Relaxed structures: Fm-3m Tl2PtCl6(100) on P21/c La2SiO5(010)

4 cells of Tl2PtCl6(100) on 3 of La2SiO5(010), with [001] along [101]; the film is strained by +1.6% and −3.2% in the plane and +1.0% along its normal. The learned potential PET-MAD placed the film on the substrate, for up to three pairs of terminations. DFT then relaxed up to 6 Å on each side of the interface, with the rest of the substrate held and the rest of the film rigid, and the same atoms of each slab alone.

The interface (96 Cl, 60 La, 150 O, 16 Pt, 30 Si and 32 Tl atoms), relaxed in r2SCAN+rVV10:
384
Lattice="4.0497 8.7938 0 -16.9854 8.7938 0 0 0 53.76" pbc="T T F"
O -0.281 3.738 7.213
O -10.254 12.532 7.213
O -3.242 12.532 7.213
O -0.182 1.078 8
O -12.997 7.808 8.009
O -5.986 7.808 8.009
O 1.026 7.808 8.009
O -10.156 9.871 8
O -3.144 9.871 8
La -15.125 8.633 8.057
La -8.114 8.633 8.057
La -1.102 8.633 8.057
La -6.093 5.48 8.26
La 0.918 5.48 8.26
La -9.056 14.274 8.26
Si -0.38 2.646 8.367
O -8.259 6.298 8.445
O -1.247 6.297 8.445
Si -10.353 11.44 8.367
Si -3.342 11.44 8.367
O -11.221 15.091 8.445
O -3.746 5.423 8.797
O -13.719 14.217 8.797
O -6.708 14.217 8.797
O -1.72 2.622 9.366
O 0.806 3.132 9.425
O -11.694 11.416 9.366
O -4.682 11.416 9.366
O -9.168 11.926 9.425
O -2.156 11.926 9.425
Si -9.469 6.111 9.515
Si -2.457 6.111 9.515
Si -12.431 14.904 9.515
La -11.827 8.936 9.692
La -4.815 8.936 9.692
La 2.197 8.936 9.692
O -14.19 9.734 9.814
O -7.178 9.734 9.814
O -0.166 9.734 9.814
O -9.674 7.703 9.927
O -2.663 7.703 9.927
O -12.636 16.497 9.927
La -3.915 3.392 10.206
La -13.889 12.186 10.206
La -6.877 12.186 10.206
O -9.116 5.214 10.815
O -2.104 5.214 10.815
O -12.078 14.008 10.815
O -5.683 5.254 10.851
O 1.329 5.254 10.851
O -8.645 14.048 10.851
La -0.475 3.397 11.573
La -10.449 12.191 11.573
La -3.437 12.191 11.573
O -0.666 0.999 11.734
O -13.076 7.767 11.71
O -6.064 7.767 11.71
O 0.948 7.767 11.71
O -10.639 9.793 11.734
O -3.628 9.793 11.734
La -15.411 8.869 11.757
La -8.399 8.869 11.757
La -1.387 8.869 11.757
Si -5.89 6.204 12.131
Si 1.122 6.204 12.131
Si -8.852 14.997 12.131
O -15.268 11.365 12.185
O -8.256 11.365 12.185
O -1.245 11.365 12.185
O -2.82 3.191 12.449
O -12.793 11.985 12.449
O -5.782 11.985 12.449
O -7.142 5.589 12.989
O -0.131 5.589 12.989
O -10.104 14.383 12.989
O -11.675 6.218 13.239
O -4.664 6.218 13.239
O 2.348 6.218 13.239
Si -4.097 2.626 13.293
Si -14.071 11.42 13.293
Si -7.059 11.42 13.293
La -11.579 8.693 13.643
La -4.567 8.693 13.643
La 2.444 8.692 13.643
O -9.314 7.8 13.657
O -2.303 7.8 13.657
O -13.874 9.844 13.702
O -6.862 9.844 13.702
O 0.149 9.844 13.702
O -12.276 16.594 13.657
La -9.478 5.372 13.863
La -2.466 5.372 13.863
La -12.44 14.166 13.863
O -4.335 3.582 14.564
O -0.83 3.582 14.603
O -14.309 12.375 14.564
O -10.803 12.375 14.603
O -7.297 12.375 14.564
O -3.792 12.375 14.603
La -5.972 5.372 15.305
La 1.04 5.372 15.305
La -8.934 14.166 15.305
O -0.394 1.05 15.466
O -12.82 7.8 15.511
O -5.808 7.8 15.511
O 1.203 7.8 15.511
La -15.085 8.693 15.524
La -8.073 8.693 15.524
La -1.062 8.693 15.524
O -10.368 9.844 15.466
O -3.356 9.844 15.466
Si -0.591 2.627 15.874
O -8.17 6.218 15.928
O -1.158 6.218 15.928
Si -10.565 11.42 15.874
Si -3.553 11.42 15.874
O -11.132 15.012 15.928
O -10.648 5.589 16.178
O -3.636 5.59 16.178
O -13.61 14.383 16.178
O 0.674 3.204 16.74
O -9.299 11.998 16.74
O -2.288 11.998 16.74
O -1.804 2.575 16.99
Si -9.383 6.167 17.044
Si -2.371 6.167 17.044
O -11.778 11.369 16.99
O -4.766 11.369 16.99
Si -12.345 14.961 17.044
La -11.874 8.895 17.394
La -4.862 8.895 17.394
La 2.149 8.895 17.394
O -14.139 9.788 17.407
O -7.127 9.788 17.407
O -0.116 9.788 17.407
O -9.579 7.744 17.453
O -2.568 7.744 17.453
O -12.541 16.538 17.453
La -4.002 3.422 17.614
La -13.975 12.216 17.614
La -6.964 12.216 17.614
O -9.144 5.212 18.315
O -2.132 5.212 18.315
O -12.106 14.006 18.315
O -5.638 5.212 18.354
O 1.373 5.212 18.354
O -8.6 14.006 18.354
La -0.496 3.422 19.055
La -10.47 12.216 19.055
La -3.458 12.216 19.055
O -13.085 7.744 19.216
O -6.073 7.744 19.216
O 0.938 7.744 19.216
O -0.659 0.994 19.262
La -15.38 8.895 19.275
La -8.368 8.895 19.275
La -1.357 8.895 19.275
O -10.633 9.788 19.262
O -3.622 9.788 19.262
Si -5.877 6.167 19.625
Si 1.135 6.167 19.625
Si -8.839 14.961 19.625
O -15.284 11.369 19.679
O -8.272 11.369 19.679
O -1.26 11.369 19.679
O -2.831 3.204 19.929
O -12.805 11.998 19.929
O -5.793 11.998 19.929
O -7.153 5.587 20.47
O -0.136 5.581 20.483
O -10.113 14.375 20.472
O -4.68 6.23 20.743
O 2.331 6.231 20.745
Si -4.086 2.588 20.788
O -11.698 6.235 20.753
Si -14.064 11.404 20.792
Si -7.055 11.406 20.795
O -9.328 7.815 21.181
O -2.323 7.803 21.174
La -11.557 8.732 21.197
La -4.57 8.748 21.181
La 2.484 8.708 21.165
O -13.877 9.838 21.223
O -6.861 9.838 21.215
O 0.147 9.812 21.203
O -12.303 16.626 21.165
La -2.483 5.391 21.335
La -9.521 5.386 21.371
La -12.457 14.177 21.351
O -14.302 12.379 22.041
O -4.301 3.518 22.09
O -7.275 12.377 22.053
O -0.888 3.611 22.228
O -10.873 12.433 22.199
O -3.829 12.428 22.185
La 1.018 5.335 22.732
La -6.077 5.453 22.7
La -8.997 14.183 22.731
O -0.333 1.112 23.039
O -10.304 9.928 22.989
O -3.275 9.957 23.048
O -12.752 7.84 23.146
O 1.266 7.795 23.122
O -5.787 7.869 23.101
La -1.105 8.632 23.11
La -15.076 8.734 23.178
La -8.152 8.736 23.182
O -11.206 15.078 23.386
Si -0.488 2.692 23.5
O -3.765 5.658 23.495
O -8.222 6.247 23.474
Si -10.506 11.497 23.472
Si -3.503 11.533 23.49
O -10.726 5.572 23.62
O -1.232 6.189 23.558
O -13.702 14.343 23.658
O 0.817 3.366 24.215
O -6.28 3.473 24.245
O -9.18 12.168 24.154
Si -9.501 6.202 24.532
Si -2.587 6.187 24.514
Si -12.433 14.973 24.489
O -1.662 2.523 24.636
La -3.907 3.316 24.616
O -11.674 11.292 24.585
O -4.677 11.392 24.621
O 0.007 9.831 24.698
O -6.997 9.939 24.803
O -9.753 7.762 24.867
O -2.783 7.751 24.908
La 2.207 8.919 24.853
La -4.923 9.01 24.894
O -13.964 9.823 24.862
O -12.712 16.53 24.91
La -11.842 8.921 24.971
La -6.948 12.188 24.969
La -13.793 12.104 25.059
O -2.655 5.127 25.715
O -9.346 5.151 25.732
O -12.164 14.002 25.72
Cl -8.442 14.855 26.341
Cl -6.227 7.033 26.742
Tl -7.638 4.03 26.819
Tl -0.843 3.981 26.906
Cl 2.085 5.289 27.133
Tl -1.903 8.711 27.178
Cl 0.82 10.272 27.262
Tl -11.806 15.656 27.508
Cl -15.462 10.804 27.727
Cl -12.468 11.705 27.831
Cl -4.762 9.749 28.081
Cl -6.916 12.536 28.251
Cl -10.016 6.94 28.496
Pt -7.978 14.601 28.631
Cl -9.992 13.436 28.83
Cl -3.654 6.672 28.867
Pt -5.722 7.763 28.923
Cl -13.061 7.875 28.923
Pt -14.391 12.534 28.864
Cl -7.721 8.94 29.096
Cl -0.062 7.935 29.474
Cl 2.91 9.218 29.519
Cl -1.396 11.015 29.538
Pt 0.771 10.125 29.566
Cl -2.449 3.475 29.698
Cl -6.676 5.795 29.677
Cl 0.686 4.532 29.904
Cl -13.22 14.224 29.953
Cl -14.003 11.174 30.691
Cl -7.666 14.379 30.939
Cl -5.327 8.352 31.137
Tl -6.75 11.191 31.488
Tl -8.785 6.962 31.574
Tl -4.515 4.639 31.771
Tl -0.21 2.349 31.904
Cl -1.401 5.76 31.907
Tl 1.761 6.897 31.855
Tl -12.857 8.678 31.872
Tl -2.319 8.991 31.891
Cl 0.706 10.043 31.885
Cl -9.845 10.114 31.876
Cl -3.625 12.268 31.889
Tl -10.906 13.344 31.854
Cl -11.996 16.676 31.89
Cl -2.341 3.591 34.22
Cl 0.736 4.636 34.22
Cl -6.626 5.598 34.221
Pt -1.345 5.692 34.221
Cl -3.426 6.748 34.221
Cl -0.355 7.797 34.221
Cl -10.833 7.988 34.22
Cl 2.845 8.946 34.221
Cl -7.757 9.033 34.22
Cl -15.119 9.995 34.221
Pt -9.838 10.089 34.221
Cl -4.562 10.186 34.22
Cl -11.919 11.145 34.221
Cl -1.486 11.232 34.22
Cl -8.848 12.193 34.221
Pt -3.567 12.287 34.221
Cl -5.648 13.343 34.221
Cl -13.055 14.583 34.22
Cl -9.978 15.629 34.22
Pt -12.059 16.684 34.221
Cl -1.346 5.692 36.549
Cl -9.838 10.089 36.549
Cl -3.567 12.287 36.549
Cl -12.06 16.684 36.549
Tl -0.233 2.397 36.649
Tl -8.726 6.794 36.649
Tl -2.455 8.992 36.649
Tl -10.948 13.389 36.649
Tl -4.484 4.594 36.686
Tl 1.787 6.792 36.686
Tl -12.977 8.991 36.686
Tl -6.706 11.189 36.686
Cl -5.591 7.891 36.79
Cl 0.68 10.089 36.79
Cl -14.084 12.288 36.79
Cl -7.812 14.486 36.79
Cl -2.38 3.4 39.118
Cl 0.82 4.549 39.118
Cl -6.587 5.789 39.117
Cl -3.51 6.835 39.117
Cl -10.873 7.797 39.118
Pt -5.592 7.89 39.118
Cl -0.316 7.988 39.117
Cl -7.673 8.946 39.118
Cl 2.761 9.033 39.117
Cl -4.601 9.995 39.118
Pt 0.679 10.089 39.118
Cl -15.08 10.186 39.117
Cl -1.402 11.145 39.118
Cl -12.003 11.232 39.117
Pt -14.084 12.287 39.118
Cl -8.808 12.385 39.117
Cl -5.732 13.43 39.117
Cl -13.094 14.392 39.118
Pt -7.813 14.486 39.118
Cl -9.894 15.541 39.118
Tl -4.476 4.594 41.521
Tl 1.795 6.793 41.521
Cl -5.596 7.89 41.453
Tl -12.969 8.991 41.521
Cl 0.675 10.089 41.453
Tl -6.698 11.19 41.521
Cl -14.089 12.287 41.453
Cl -7.818 14.486 41.453
Tl -0.236 2.392 41.639
Tl -8.729 6.789 41.639
Tl -2.458 8.988 41.639
Tl -10.95 13.384 41.639
Cl -1.342 5.689 41.729
Cl -9.835 10.086 41.729
Cl -3.564 12.284 41.729
Cl -12.057 16.681 41.729
Cl -2.346 3.585 44.05
Cl 0.738 4.659 44.049
Cl -6.625 5.598 44.046
Cl -0.354 7.797 44.046
Cl -10.839 7.982 44.05
Cl -7.754 9.056 44.049
Cl -15.117 9.995 44.046
Cl -4.568 10.181 44.05
Cl -1.483 11.254 44.049
Cl -8.846 12.194 44.046
Cl -13.061 14.578 44.05
Cl -9.976 15.651 44.049
Pt -1.349 5.689 44.066
Cl -3.438 6.719 44.053
Cl 2.833 8.918 44.053
Pt -9.841 10.086 44.066
Cl -11.93 11.116 44.053
Pt -3.57 12.285 44.066
Cl -5.659 13.315 44.053
Pt -12.063 16.682 44.066
Tl -4.482 4.598 46.138
Tl 1.789 6.797 46.138
Tl -12.974 8.995 46.138
Tl -6.703 11.194 46.138
Cl -1.356 5.692 46.405
Cl -9.848 10.089 46.405
Cl -3.577 12.287 46.405
Cl -12.07 16.684 46.405

The strained slab of Fm-3m Tl2PtCl6(100) alone (96 Cl, 16 Pt and 32 Tl atoms), relaxed in r2SCAN+rVV10:
144
Lattice="4.0497 8.7938 0 -16.9854 8.7938 0 0 0 33.6" pbc="T T F"
Cl -5.593 7.939 7.081
Cl 0.678 10.139 7.081
Cl -14.086 12.337 7.082
Cl -7.815 14.535 7.082
Tl -0.232 2.446 7.404
Tl -8.725 6.842 7.405
Tl -2.453 9.041 7.404
Tl -10.947 13.438 7.405
Cl -2.377 3.447 9.433
Cl 0.813 4.568 9.434
Cl -6.584 5.836 9.432
Cl -3.504 6.913 9.431
Cl -10.87 7.844 9.434
Pt -5.591 7.939 9.41
Cl -0.312 8.034 9.433
Cl -7.679 8.965 9.433
Cl 2.767 9.112 9.431
Cl -4.598 10.042 9.433
Pt 0.68 10.137 9.41
Cl -15.077 10.232 9.432
Cl -1.407 11.164 9.434
Cl -11.997 11.31 9.431
Pt -14.085 12.336 9.411
Cl -8.806 12.431 9.433
Cl -5.726 13.509 9.431
Cl -13.092 14.439 9.434
Pt -7.813 14.534 9.411
Cl -9.901 15.56 9.434
Cl -5.59 7.938 11.743
Cl 0.681 10.136 11.743
Cl -14.083 12.335 11.744
Cl -7.812 14.533 11.744
Tl -4.477 4.643 11.842
Tl 1.794 6.841 11.842
Tl -12.97 9.039 11.842
Tl -6.699 11.238 11.842
Tl -0.233 2.443 11.954
Cl -1.342 5.742 12.027
Tl -8.725 6.84 11.953
Tl -2.454 9.038 11.953
Cl -9.835 10.139 12.027
Cl -3.563 12.337 12.027
Tl -10.947 13.435 11.954
Cl -12.056 16.734 12.027
Cl -2.337 3.64 14.352
Cl 0.739 4.686 14.352
Cl -6.623 5.647 14.353
Pt -1.342 5.741 14.353
Cl -3.423 6.797 14.353
Cl -0.352 7.846 14.353
Cl -10.83 8.037 14.352
Cl 2.848 8.995 14.353
Cl -7.753 9.083 14.352
Cl -15.115 10.044 14.353
Pt -9.835 10.138 14.353
Cl -4.559 10.236 14.352
Cl -11.916 11.194 14.353
Cl -1.482 11.281 14.352
Cl -8.844 12.243 14.353
Pt -3.563 12.337 14.353
Cl -5.644 13.392 14.353
Cl -13.051 14.632 14.352
Cl -9.975 15.678 14.352
Pt -12.056 16.733 14.353
Cl -1.342 5.741 16.681
Cl -9.835 10.138 16.681
Cl -3.564 12.337 16.681
Cl -12.056 16.734 16.681
Tl -0.23 2.446 16.781
Tl -4.481 4.643 16.818
Tl -8.723 6.843 16.781
Tl 1.79 6.841 16.818
Tl -12.974 9.04 16.818
Tl -2.451 9.042 16.781
Tl -6.702 11.238 16.818
Tl -10.944 13.439 16.781
Cl -5.587 7.94 16.922
Cl 0.684 10.139 16.922
Cl -14.08 12.337 16.922
Cl -7.809 14.536 16.922
Cl 0.823 4.598 19.25
Cl -6.583 5.839 19.249
Cl -3.507 6.884 19.249
Pt -5.588 7.94 19.25
Cl -0.312 8.037 19.249
Cl -7.669 8.995 19.25
Cl 2.764 9.083 19.249
Pt 0.683 10.138 19.25
Cl -15.076 10.235 19.249
Cl -1.398 11.194 19.25
Cl -12 11.281 19.249
Pt -14.081 12.337 19.25
Cl -8.805 12.434 19.249
Cl -5.729 13.48 19.249
Pt -7.81 14.535 19.25
Cl -9.891 15.591 19.25
Cl -2.376 3.449 19.25
Cl -10.869 7.846 19.25
Cl -4.598 10.044 19.25
Cl -13.091 14.441 19.25
Cl -5.593 7.939 21.585
Cl 0.679 10.138 21.585
Cl -14.085 12.336 21.585
Cl -7.814 14.535 21.585
Tl -4.473 4.644 21.653
Tl 1.798 6.842 21.653
Tl -12.965 9.04 21.653
Tl -6.694 11.239 21.653
Tl -0.233 2.442 21.771
Tl -8.725 6.838 21.771
Tl -2.454 9.037 21.771
Tl -10.947 13.434 21.771
Cl -1.339 5.738 21.861
Cl -9.832 10.135 21.861
Cl -3.56 12.334 21.861
Cl -12.053 16.73 21.861
Cl -2.343 3.635 24.182
Cl 0.742 4.708 24.181
Cl -6.621 5.648 24.178
Pt -1.345 5.739 24.198
Cl -3.434 6.769 24.185
Cl -0.35 7.846 24.178
Cl -10.836 8.032 24.182
Cl 2.837 8.967 24.185
Cl -7.751 9.105 24.181
Cl -15.114 10.045 24.178
Pt -9.838 10.136 24.198
Cl -4.564 10.23 24.182
Cl -11.927 11.165 24.185
Cl -1.48 11.304 24.181
Cl -8.843 12.243 24.178
Pt -3.567 12.334 24.198
Cl -5.656 13.364 24.185
Cl -13.057 14.627 24.182
Cl -9.973 15.7 24.181
Pt -12.059 16.731 24.198
Tl -4.478 4.648 26.27
Tl 1.793 6.846 26.27
Tl -12.971 9.045 26.27
Tl -6.7 11.243 26.27
Cl -1.352 5.741 26.537
Cl -9.845 10.138 26.537
Cl -3.574 12.336 26.537
Cl -12.066 16.733 26.537
